Relaxed crystal structures

Hf2VC3 (Immm), relaxed in r2SCAN:
{"group": "Immm", "cell": {"a": 3.174, "b": 4.506, "c": 9.506}, "sites": [["Hf", "4i", 0, 0, 0.3335], ["V", "2a", 0, 0, 0], ["C", "2d", 0.5, 0, 0.5], ["C", "4j", 0.5, 0, 0.1577]]}

Zr2NbC3 (Immm), relaxed in r2SCAN:
{"group": "Immm", "cell": {"a": 3.27, "b": 4.627, "c": 9.826}, "sites": [["Zr", "4i", 0, 0, 0.3331], ["Nb", "2a", 0, 0, 0], ["C", "2d", 0.5, 0, 0.5], ["C", "4j", 0.5, 0, 0.1609]]}

Ti2NbC3 (Immm), relaxed in r2SCAN:
{"group": "Immm", "cell": {"a": 3.101, "b": 4.382, "c": 9.297}, "sites": [["Ti", "4i", 0, 0, 0.3323], ["Nb", "2a", 0, 0, 0], ["C", "2d", 0.5, 0, 0.5], ["C", "4j", 0.5, 0, 0.1696]]}

Zr2VC3 (Immm), relaxed in r2SCAN:
{"group": "Immm", "cell": {"a": 3.206, "b": 4.563, "c": 9.598}, "sites": [["Zr", "4i", 0, 0, 0.3334], ["V", "2a", 0, 0, 0], ["C", "2d", 0.5, 0, 0.5], ["C", "4j", 0.5, 0, 0.1551]]}

Zr2VN3 (Immm), relaxed in r2SCAN:
{"group": "Immm", "cell": {"a": 3.207, "b": 4.478, "c": 9.458}, "sites": [["Zr", "4i", 0, 0, 0.3373], ["V", "2a", 0, 0, 0], ["N", "2d", 0.5, 0, 0.5], ["N", "4j", 0.5, 0, 0.1643]]}
